Trigonal Ta10Ge7 from first principles

The starting structure is a guess, made by putting other elements into another crystal's structure, and relaxing or resizing it with learned potentials.

r2SCAN: meta-GGA DFT (our DFT code), gave the structure
HSE06: hybrid DFT (our DFT code), at the r2SCAN geometry
PBEsol: plane-wave DFT (our DFT code), relaxed for itself

Computing times, on virtual CPUs of a shared AMD EPYC server
Method | k-points | One run
r2SCAN (our DFT code) | 5×5×6 | 86 s on 1 CPU
r2SCAN (VASP) | 5×5×6 | not given
PBEsol (our DFT code) | 5×5×6 | 49 s on 1 CPU
r2SCAN+rVV10+SOC (our DFT code) | 5×5×6 | 67 s on 4 CPUs
r2SCAN-L (VASP) | 5×5×6 | not given
HSE06 (our DFT code) | 5×5×6 | 1.9 min on 12 CPUs
One run is the wall time to compute the 17-atom cell from scratch, at fixed geometry with those k-points, plus any analysis of its bands, orbitals and charges, which differs between methods.

HSE06 tends to make a metal's bands too wide and its moments too large, so a GGA is often nearer to measurement. The density of states is a broadened average over interpolated bands, and can be 20% or more from the value at the Fermi level itself.

The crystal is trigonal (P-31m). Its primitive cell in extended XYZ format, in Å:
17
Lattice="7.7543 0 0 -3.8771 6.7154 0 0 0 5.3841" pbc="T T T"
Ge 0 0 0
Ge 3.044 0 4.068
Ge 4.71 0 1.316
Ge -1.522 2.636 4.068
Ge -2.355 4.079 1.316
Ge 2.355 4.079 4.068
Ge 1.522 2.636 1.316
Ta 0 4.477 0
Ta 3.877 2.238 0
Ta 0 4.477 2.692
Ta 3.877 2.238 2.692
Ta 2.032 0 1.49
Ta 5.722 0 3.894
Ta -1.016 1.76 1.49
Ta -2.861 4.955 3.894
Ta 2.861 4.955 1.49
Ta 1.016 1.76 3.894

Property | Method and value
Formation energy (eV/atom) | r2SCAN gives −0.337, PBEsol gives −0.371
Volume per atom (Å³) | r2SCAN gives 16.49, PBEsol gives 16.26
Bulk modulus (GPa) | PBEsol gives 206
Density of states within 0.4 eV of E_F (states/eV per atom) | r2SCAN gives 0.43, HSE06 gives 0.38, PBEsol gives 0.46
Shear modulus (GPa) | PBEsol gives 99
Debye temperature from elasticity (K) | PBEsol gives 349

It has no band gap in r2SCAN, and the states at the Fermi level are mainly Ta d. It has none in HSE06 either.

At 0 K, PBEsol finds no imaginary vibration at the zone centre.